Relaxed structures: amorphous Sn51Zn25Si24 oxide

A learned potential made each cell by melting and quenching, and DFT then relaxed it at 0 K.

A cell of the glass, with its volume free (O65Si9Sn19Zn9), relaxed in r2SCAN+rVV10:
102
Lattice="10.8797 0 0 0 10.8797 0 0 0 10.8797" pbc="T T T"
O 6.363 0.53 0.202
O 4.203 3.094 0.233
Zn 8.292 0.188 0.372
O 9.195 1.812 0.513
O 3.697 0.212 0.699
O 2.083 8.978 0.682
Si 5.642 6.846 0.767
O 7.326 6.776 0.784
O 8.885 4.248 0.935
Si 1.534 4.908 0.874
Zn 10.842 1.422 1.283
Zn 7.608 8.663 1.381
Sn 9.267 6.2 1.465
O 5.662 8.439 1.58
O 1.792 1.7 1.827
O 6.388 3.946 1.815
O 0.289 5.485 1.77
Zn 5.454 1.159 1.893
Sn 4.474 4.203 1.966
O 4.785 6.196 2.043
O 0.152 10.451 2.079
Sn 2.21 10.535 2.059
O 2.459 4.463 2.192
O 8.53 10.192 2.156
O 9.564 7.981 2.531
O 7.266 1.595 2.905
Sn 7.948 3.521 2.896
Si 10.018 9.519 2.961
O 4.407 2.495 3.073
O 8.514 5.556 3.227
Zn 0.749 4.191 3.304
O 3.067 8.993 3.296
O 5.41 10.594 3.366
Sn 5.063 8.583 3.452
O 9.929 3.03 3.582
Sn 7.363 10.712 3.85
O 2.388 0.487 4.005
O 7.087 8.596 4.037
O 0.392 9.06 4.15
O 9.299 10.293 4.366
Zn 8.163 6.997 4.457
Sn 3.434 2.106 4.75
O 7.557 3.633 4.888
O 0.149 4.97 4.939
Sn 2.152 9.637 5.041
O 4.753 7.559 5.106
O 2.752 3.905 5.337
Sn 9.513 3.696 5.505
O 7.252 0.256 5.838
O 9.75 7.413 5.818
Sn 10.117 9.342 5.909
O 1.8 7.829 6.041
O 4.925 1.78 6.155
Zn 6.755 2.379 6.18
O 6.936 6.482 6.2
Sn 0.504 6.335 6.279
O 3.671 9.945 6.334
O 2.358 1.591 6.412
Si 5.655 7.504 6.449
O 0.75 10.337 6.627
O 8.625 2.426 6.887
O 9.123 5.157 6.866
O 6.246 8.945 6.934
O 0.116 3.046 7.036
Si 7.29 10.154 7.125
Sn 2.159 3.559 7.279
Si 7.666 5.603 7.446
Zn 3.144 8.361 7.362
O 8.732 9.394 7.377
Sn 3.758 0.743 7.586
O 4.639 7.012 7.613
O 1.505 5.446 7.709
O 6.654 4.401 7.859
Si 9.805 2.434 8.014
O 7.175 0.246 8.42
O 9.968 0.912 8.476
O 3.832 4.392 8.485
O 7.889 6.68 8.639
Sn 0.667 10.696 8.736
O 2.476 2.133 8.761
O 2.617 10.378 8.754
O 5.135 1.736 8.902
O 0.003 8.811 8.96
O 2.594 7.872 9.122
O 4.995 10.14 9.103
O 9.584 3.423 9.284
Sn 3.712 6.215 9.333
Sn 9.034 8.116 9.29
Si 6.006 0.462 9.526
Sn 5.534 3.705 9.464
O 7.187 2.908 10.158
Sn 3.612 9.361 10.338
O 4.759 7.674 10.443
O 8.098 9.344 10.436
O 0.963 0.644 10.525
O 5.302 5.441 10.506
Zn 1.025 7.686 10.495
Si 8.695 3.164 10.62
O 10.051 6.999 10.66
Sn 2.459 2.044 10.791
O 2.257 6.026 10.837
O 1.18 3.616 10.869

A cell of the glass, with its volume free (O63Si9Sn18Zn9), relaxed in r2SCAN+rVV10:
99
Lattice="10.7792 0 0 0 10.7792 0 0 0 10.7792" pbc="T T T"
O 3.326 7.347 0.238
O 3.438 4.756 0.363
Si 4.343 6.123 0.372
O 3.822 1.053 0.484
O 10.371 4.564 0.535
O 7.078 0.851 0.573
O 0.121 7.529 0.631
O 1.498 10.079 0.695
Zn 4.291 3.093 0.791
Zn 1.564 4.434 0.948
O 8.952 9.704 0.947
O 8.16 7.215 1.079
Sn 9.101 0.824 1.376
Sn 1.885 1.072 1.371
Sn 5.428 0.253 1.611
Sn 9.957 6.146 1.643
O 5.179 6.292 1.8
Si 8.017 8.712 1.805
O 6.44 9.101 1.772
O 3.962 9.632 1.872
O 2.322 2.947 2.064
O 5.214 2.3 2.252
O 0.059 1.026 2.406
O 1 5.665 2.472
Sn 4.779 8.052 2.804
O 8.198 1.395 3.026
O 7.486 3.995 3.261
Zn 6.408 5.588 3.255
O 2.481 0.724 3.424
O 8.523 8.976 3.364
O 9.23 6.307 3.475
O 3.092 7.237 3.455
O 5.95 0.244 3.625
O 0.764 9.109 3.881
Sn 6.186 2.572 3.958
Si 1.235 5.362 4.04
O 6.283 7.391 4.006
Sn 2.759 2.725 4.061
Zn 10.043 7.944 4.181
Zn 8.981 4.411 4.308
O 2.648 4.652 4.34
Sn 7.883 10.696 4.348
Sn 0.657 0.292 4.385
O 0.094 4.272 4.528
O 5.348 4.381 4.648
Zn 4.139 0.164 4.793
O 4.381 9.075 4.776
Sn 2.375 8.34 4.895
O 4.375 2.03 4.974
O 0.925 6.693 4.994
O 9.675 0.064 5.251
O 1.282 2.069 5.378
O 7.121 1.595 5.514
O 2.111 10.306 5.795
Sn 5.94 8.187 5.89
O 9.257 2.819 5.97
O 7.298 9.698 5.96
Si 5.595 5.031 6.111
O 7.294 5.098 6.128
O 5.021 6.512 6.303
Sn 0.269 3.468 6.483
O 9.797 5.529 6.719
O 7.986 7.519 6.709
Si 8.14 1.939 6.75
O 2.309 7.895 6.894
O 10.621 8.694 6.883
O 1.639 4.731 7.041
Si 8.287 5.977 7.065
Sn 0.819 6.536 7.141
O 5.164 4.214 7.426
O 5.013 9.05 7.442
Sn 8.788 9.362 7.491
O 8.491 0.637 7.715
Sn 1.569 9.778 7.686
O 7.429 2.856 7.886
O 0.359 0.489 8.312
O 10.486 3.034 8.483
O 5.888 0.525 8.641
O 7.934 5.749 8.671
Si 5.705 9.669 8.744
O 3.027 10.546 8.845
O 7.221 9.053 8.852
O 0.233 6.285 9.049
Sn 6.231 4.432 9.076
Zn 4.108 1.296 9.241
O 9.508 8.396 9.266
O 1.429 8.567 9.34
Si 0.073 1.674 9.365
Sn 7.272 1.719 9.575
Zn 9.465 4.356 9.631
O 5.277 2.784 9.816
Si 0.11 7.732 9.828
Zn 7.776 7.487 9.894
O 5.536 6.036 10.02
O 9.418 1.419 10.241
O 5.027 9.38 10.185
O 7.707 3.638 10.268
O 1.196 2.058 10.466
Sn 3.056 9.268 10.616

A cell of the glass, with its volume free (O63Si8Sn19Zn9), relaxed in r2SCAN+rVV10:
99
Lattice="10.7301 0 0 0 10.7301 0 0 0 10.7301" pbc="T T T"
O 10.301 8.829 0.043
Si 3.417 7.397 0.091
Sn 5.229 10.246 0.094
O 1.819 7.615 0.302
O 6.982 9.102 0.323
O 9.245 6.465 0.819
Sn 0.081 10.638 0.768
O 0.629 2.042 0.984
Sn 7.425 7.279 0.992
Zn 5.485 4.979 1.053
Sn 7.829 2.024 1.201
O 6.112 3.093 1.208
O 0.142 4.582 1.283
O 4.161 6.814 1.419
O 9.078 0.354 1.742
O 3.39 1.857 1.687
Si 0.11 3.134 2.084
O 4.68 10.168 2.091
O 6.946 5.774 2.262
O 1.319 10.148 2.265
O 4.252 4.408 2.496
Sn 10.487 6.352 2.46
O 9.3 2.753 2.583
Sn 2.964 0.262 2.836
O 7.162 8.361 2.769
Sn 5.22 2.658 2.945
O 6.95 1.338 2.966
O 9.754 8.118 3.017
O 1.53 6.466 3.096
Sn 3.436 6.062 3.254
Zn 5.431 8.881 3.388
O 0.88 3.311 3.487
Sn 8.836 0.983 3.801
O 9.424 5.277 3.753
O 3.731 7.981 3.846
Si 8.426 8.534 3.801
O 3.912 1.704 4.133
O 0.017 0.708 4.245
Sn 7.451 5.486 4.171
O 6.417 3.644 4.342
Zn 2.548 3.118 4.477
O 8.387 9.946 4.526
O 5.687 6.295 4.744
Zn 10.097 3.736 4.833
O 2.381 10.352 4.78
O 3.093 4.909 4.894
O 8.058 7.474 5.019
O 5.36 9.425 5.331
Si 1.05 0.412 5.405
O 8.738 2.251 5.41
Sn 3.439 8.718 5.686
O 1.514 1.907 5.958
O 8.157 4.824 6.011
O 1.685 7.781 6.126
Sn 7.029 3.085 6.209
O 0.469 4.559 6.326
Zn 2.241 5.829 6.338
Si 5.386 6.212 6.321
O 4 6.958 6.644
O 0.489 10.116 6.567
O 10.01 7.606 6.786
O 5.655 1.735 6.891
O 5.605 4.697 6.939
Sn 8.066 8.187 6.945
Si 0.579 8.548 7.026
Sn 5.638 10.506 6.982
Zn 9.712 5.539 7.108
O 7.692 10.15 7.091
O 6.515 6.931 7.334
O 3.652 9.967 7.27
Sn 1.281 3.149 7.577
O 2.722 4.554 7.863
O 7.352 3.104 8.275
O 2.125 1.748 8.611
O 1.092 8.654 8.583
Sn 6.689 5.132 8.695
O 8.621 5.522 8.705
O 10.525 3.516 8.85
Zn 2.569 10.405 8.756
O 8.493 8.245 8.876
O 5.959 9.991 8.878
Zn 5.69 2.167 9.118
Zn 9.019 2.293 9.075
Si 3.453 4.716 9.331
O 4.994 4.09 9.411
O 0.268 6.371 9.413
Sn 7.959 10.036 9.444
O 3.589 6.294 9.618
O 9.527 0.531 9.664
O 4.277 1.071 9.924
Si 0.599 7.858 9.977
Sn 9.856 4.944 10.222
O 3.987 8.802 10.294
O 2.586 3.931 10.432
O 6.415 6.113 10.421
O 1.8 0.038 10.457
O 6.916 0.94 10.464
Sn 2.509 1.947 10.621
O 8.604 3.405 10.687

A cell of the glass, with its volume free (O63Si9Sn18Zn9), relaxed in r2SCAN+rVV10:
99
Lattice="10.8713 0 0 0 10.8713 0 0 0 10.8713" pbc="T T T"
O 7.207 6.854 0.099
O 9.9 6.001 0.173
Zn 5.441 7.832 0.446
Sn 9.869 3.962 0.455
O 2.18 6.017 0.735
O 6.681 0.425 1.037
O 0.484 8.436 0.961
Si 9.986 9.209 1.128
Zn 2.199 8.497 1.593
O 4.159 8.619 1.621
O 0.434 3.564 1.681
Sn 2.299 4.251 1.7
Sn 8.434 6.514 1.685
O 10.154 10.739 1.7
O 8.561 4.47 1.899
O 8.851 8.451 2.039
Si 6.501 1.189 2.455
O 5.879 2.713 2.624
O 6.677 6.403 2.678
O 7.989 1.439 3.036
O 2.348 10.124 3.022
O 2.887 3.049 3.105
O 5.356 0.363 3.287
Zn 7.636 3.419 3.251
O 1.563 5.401 3.29
O 4.099 6.023 3.286
Zn 10.558 4.813 3.388
Sn 4.247 9.64 3.38
Zn 9.488 0.307 3.524
O 9.541 6.429 3.474
Si 5.545 6.62 3.745
Zn 4.435 2.355 3.98
O 2.325 7.756 4.029
Si 2.68 6.192 4.127
O 5.407 8.199 4.224
O 10.702 9.599 4.199
O 10.718 3.197 4.299
Sn 9.369 8.117 4.537
O 8.128 9.719 4.516
Zn 1.681 2.843 4.745
Sn 1.663 9.461 4.863
O 8.16 4 5.006
O 5.867 5.847 5.169
O 9.37 1.159 5.448
O 3.09 1.704 5.359
O 3.567 9.945 5.396
O 2.854 5.523 5.59
O 6.358 1.077 5.666
O 7.887 7.368 5.69
O 5.109 3.484 5.777
Sn 9.724 3.061 6.033
O 10.673 7.65 6.053
Zn 6.123 8.279 6.088
Sn 7.96 10.839 6.136
Sn 7.703 5.498 6.222
Si 5.898 2.318 6.579
Sn 4.503 5.294 6.644
O 0.809 3.099 6.667
O 2.167 8.123 6.768
O 1.11 10.738 6.757
Sn 3.231 0.547 6.938
O 9.412 4.959 7.103
O 4.634 7.417 7.086
O 7.191 2.94 7.311
O 6.883 9.566 7.303
Si 0.713 7.66 7.365
O 4.887 1.682 7.703
O 6.32 5.479 7.716
O 9.317 10.251 7.661
Si 3.467 8.315 7.811
O 9.544 2.287 7.995
Si 0.065 10.351 7.995
O 3.752 9.874 8.072
O 3.671 4.534 8.331
O 0.78 6.307 8.259
O 0.351 8.83 8.449
O 2.537 1.779 8.547
Sn 0.661 2.478 8.505
O 8.49 7.24 8.545
Sn 9.853 5.806 8.956
Sn 7.99 9.12 8.98
Sn 7.868 2.516 9.135
O 0.272 0.551 9.228
O 3.012 7.607 9.183
O 7.25 0.602 9.337
Sn 4.181 2.569 9.47
O 0.22 4.059 9.64
O 8.34 4.499 9.615
Sn 6.518 5.403 9.741
Sn 2.965 5.732 9.838
O 6.042 3.381 9.857
O 6.241 9.343 10.147
O 4.674 0.839 10.33
Si 6.097 0.105 10.432
O 4.84 6.122 10.449
O 9.252 9.555 10.502
O 3.087 3.687 10.732
Zn 9.904 0.6 10.82
O 9.002 2.245 10.802

A cell of the glass, with its volume free (O65Si9Sn19Zn9), relaxed in r2SCAN+rVV10:
102
Lattice="10.9845 0 0 0 10.9845 0 0 0 10.9845" pbc="T T T"
O 8.495 4.835 0.021
O 1.284 8.534 0.055
Sn 0.805 10.426 0.412
O 2.551 3.971 0.631
O 6.286 1.3 0.704
Si 5.282 6.528 0.787
O 3.86 7.395 0.755
O 9.366 2.117 0.927
Si 9.058 9.154 0.864
O 7.499 9.606 0.98
O 4.846 4.954 1.135
O 1.026 1.389 1.282
O 9.34 7.641 1.476
O 4.973 10.078 1.481
O 6.438 7.161 1.645
O 10.029 10.233 1.608
O 3.703 1.823 1.806
Sn 8.854 3.855 1.847
Zn 3.36 8.855 2.026
O 2.035 10.143 2.036
O 10.77 4.3 2.334
Sn 3.693 3.803 2.402
Sn 5.403 0.907 2.463
Sn 6.326 8.858 2.634
Zn 9.341 0.839 2.714
O 7.941 5.232 2.781
Sn 2.175 0.929 2.958
O 8.08 2.377 3.123
O 2.01 2.986 3.34
O 4.553 8.353 3.412
O 6.725 10.732 3.409
O 5.555 2.573 3.569
Si 0.488 3.61 3.604
O 3.959 5.047 3.825
Zn 8.356 6.664 3.833
O 10.605 2.296 3.989
O 3.909 0.277 4.055
O 7.694 8.479 4.055
Si 7.026 2.616 4.363
Zn 3.899 6.897 4.432
O 1.241 0.255 4.531
O 9.369 10.881 4.521
O 0.735 4.622 4.833
O 7.022 4.038 5.084
O 0.139 7.854 5.059
Sn 7.581 10.212 5.231
Zn 5.088 4.556 5.426
O 5.562 6.548 5.414
O 2.995 8.993 5.383
Zn 1.026 9.447 5.419
Si 3.93 10.34 5.422
O 7.239 1.395 5.466
Sn 10.677 1.019 5.584
O 9.027 6.304 5.623
O 5.537 10.053 5.873
O 2.682 6.045 5.982
Si 1.401 5.095 6.225
Si 10.262 7.181 6.219
O 4.134 3.333 6.504
Zn 8.059 4.82 6.453
O 9.822 2.33 6.797
Si 6.042 7.115 6.834
O 7.228 8.233 6.839
O 0.411 10.699 6.889
O 3.547 10.98 6.936
O 0.224 6.021 6.987
Zn 2.839 7.631 6.97
O 8.234 10.601 7.179
O 1.346 3.915 7.371
O 9.976 8.206 7.429
Sn 8.114 1.618 7.501
O 6.822 3.046 7.59
O 6.505 5.731 7.565
O 4.782 7.9 7.578
Sn 5.053 9.896 7.966
Sn 4.928 2.566 8.074
O 8.882 4.506 8.212
Zn 1.799 10.699 8.161
O 2.18 8.77 8.293
Sn 8.422 8.768 8.429
Sn 10.819 4.461 8.544
O 5.52 0.759 8.773
O 6.76 9.565 9.2
O 3.225 2.965 9.302
O 2.928 6.157 9.272
O 8.467 1.827 9.446
Sn 7.188 5.077 9.351
O 8.181 6.903 9.37
O 5.597 3.804 9.625
O 0.031 2.84 9.876
O 4.304 9.558 9.851
O 2.102 0.387 9.987
O 0.151 5.794 9.978
Sn 2.873 8.023 9.992
O 10.437 0.307 10.179
Sn 3.894 4.726 10.182
O 5.646 6.286 10.208
O 9.471 8.865 10.269
Si 9.769 1.746 10.366
Sn 1.907 2.27 10.662
Sn 5.949 10.621 10.709
Sn 9.576 6.629 10.772

A cell of the glass, with its volume free (O66Si9Sn19Zn10), relaxed in r2SCAN+rVV10:
104
Lattice="10.9594 0 0 0 10.9594 0 0 0 10.9594" pbc="T T T"
Sn 9.282 0.321 0.119
O 0.224 1.407 0.071
Sn 2.305 5.657 0.202
O 8.207 2.14 0.39
O 5.137 2.89 0.501
O 6.724 5.844 0.575
Si 1.247 2.486 0.734
O 2.993 10.162 0.762
O 2.887 7.454 0.992
O 5.756 8.705 1.083
O 3.901 4.998 1.318
O 0.289 8.505 1.359
O 5.466 0.405 1.546
O 2.578 1.983 1.541
Zn 4.677 7.005 1.683
O 9.335 4.68 1.913
O 1.075 5.736 1.887
Zn 9.223 2.624 2
O 0.351 3.205 1.951
O 9.568 0.555 2.07
Si 5.966 9.932 2.175
Sn 4.317 3.296 2.299
Sn 3.282 0.182 2.408
Si 10.905 4.73 2.448
Sn 7.5 5.61 2.477
Sn 1.737 7.847 2.601
Zn 9.753 8.763 2.62
O 7.434 9.925 2.787
O 6.321 3.728 2.888
O 8.721 7.147 2.971
O 5.797 6.428 3.218
O 2.097 9.779 3.309
O 4.78 9.774 3.317
O 4.126 1.647 3.547
O 3.468 7.359 3.695
Sn 8.517 0.33 3.81
O 8.734 2.338 3.847
O 3.456 4.242 3.931
O 0.233 7.748 3.961
O 10.947 4.992 4.056
O 9.687 9.84 4.309
O 8.089 5.088 4.427
Sn 7.158 3.288 4.685
Sn 4.507 5.766 4.669
Sn 9.612 6.504 4.712
Zn 0.661 9.829 4.738
O 6.825 1.012 4.857
Sn 4.226 8.8 5.025
O 1.095 0.693 5.106
Zn 3.835 2.514 5.234
O 10.879 3.028 5.689
O 5.487 4.224 5.704
O 1.978 6.417 5.718
Sn 1.14 4.64 5.926
O 2.513 9.048 5.948
O 4.726 7.138 6.124
O 8.707 7.572 6.123
O 5.306 10.066 6.085
Si 0.254 1.502 6.154
Si 6.091 0.489 6.25
O 9.668 0.915 6.423
O 2.621 3.349 6.374
O 0.196 8.472 6.47
O 5.116 1.74 6.644
O 7.635 3.173 6.629
O 10.29 5.497 6.551
Si 1.696 7.791 6.605
Zn 9.418 3.628 6.827
Si 9.697 8.256 7.184
O 7.245 0.346 7.394
O 0.934 1.639 7.626
Si 8.832 0.245 7.663
Sn 5.909 3.456 7.672
O 9.126 9.64 7.695
O 1.342 4.695 8.049
O 1.994 7.49 8.127
Zn 3.846 7.06 8.339
Sn 2.347 2.972 8.42
O 10.077 7.475 8.582
O 4.233 3.449 8.701
O 9.983 3.585 8.668
Sn 10.548 5.496 8.773
O 9.421 0.858 9.05
O 6.312 5.171 8.962
Zn 0.549 0.645 9.206
O 6.835 2.511 9.19
O 4.342 8.721 9.251
O 1.297 9.796 9.413
O 2.551 1.283 9.523
O 7.145 7.642 9.537
O 5.135 0.088 9.666
Zn 8.507 3.321 9.8
O 3.681 5.838 9.768
Sn 3.221 10.375 9.808
O 8.759 5.454 9.912
Si 7.262 6.079 9.967
Sn 6.112 9.207 10.084
Zn 4.912 4.476 10.349
O 0.589 6.374 10.315
Sn 0.211 8.367 10.301
O 1.693 3.666 10.622
O 9.564 9.413 10.583
O 7.363 10.667 10.709
Sn 6.218 1.41 10.776
